Relaxed crystal structures

ZrTaN3 (P63cm), relaxed in r2SCAN:
{"group": "P6_3cm", "cell": {"a": 5.988, "c": 12.021}, "sites": [["Zr", "2a", 0, 0, 0], ["Zr", "4b", "1/3", "2/3", 0.055], ["Ta", "6c", 0.3343, 0, 0.2817], ["N", "2a", 0, 0, 0.3044], ["N", "4b", "1/3", "2/3", 0.256], ["N", "6c", 0.3049, 0, 0.1108], ["N", "6c", 0.3629, 0, 0.4435]]}

Be2SiC2 (P63cm), relaxed in r2SCAN:
{"group": "P6_3cm", "cell": {"a": 5.332, "c": 10.179}, "sites": [["C", "2a", 0, 0, 0], ["C", "4b", "1/3", "2/3", 0.0369], ["C", "6c", 0.3342, 0, 0.2706], ["Si", "2a", 0, 0, 0.3142], ["Si", "4b", "1/3", "2/3", 0.2262], ["Be", "6c", 0.3081, 0, 0.0786], ["Be", "6c", 0.3596, 0, 0.4551]]}

Be2AlCN (P63cm), relaxed in r2SCAN:
{"group": "P6_3cm", "cell": {"a": 5.455, "c": 9.593}, "sites": [["C", "2a", 0, 0, 0], ["C", "4b", "1/3", "2/3", 0.0159], ["N", "6c", 0.3333, 0, 0.2591], ["Al", "2a", 0, 0, 0.2863], ["Al", "4b", "1/3", "2/3", 0.2336], ["Be", "6c", 0.3182, 0, 0.0687], ["Be", "6c", 0.3493, 0, 0.4442]]}

Al2SiB2 (P63cm), relaxed in r2SCAN:
{"group": "P6_3cm", "cell": {"a": 6.013, "c": 11.907}, "sites": [["B", "2a", 0, 0, 0], ["B", "4b", "1/3", "2/3", 0.0401], ["B", "6c", 0.334, 0, 0.2726], ["Si", "2a", 0, 0, 0.3095], ["Si", "4b", "1/3", "2/3", 0.2383], ["Al", "6c", 0.3074, 0, 0.0959], ["Al", "6c", 0.3594, 0, 0.4488]]}

BeSi2B2 (P63mc), relaxed in r2SCAN:
{"group": "P6_3mc", "cell": {"a": 3.345, "c": 10.989}, "sites": [["Be", "2b", "1/3", "2/3", 0], ["Si", "2a", 0, 0, 0.1324], ["Si", "2b", "1/3", "2/3", 0.3593], ["B", "2a", 0, 0, 0.4367], ["B", "2b", "1/3", "2/3", 0.1785]]}

Al2SiB2 (P63mc), relaxed in r2SCAN:
{"group": "P6_3mc", "cell": {"a": 3.481, "c": 12.035}, "sites": [["B", "2a", 0, 0, 0], ["Al", "2b", "1/3", "2/3", 0.0603], ["B", "2b", "1/3", "2/3", 0.2385], ["Si", "2a", 0, 0, 0.2074], ["Al", "2b", "1/3", "2/3", 0.4149]]}
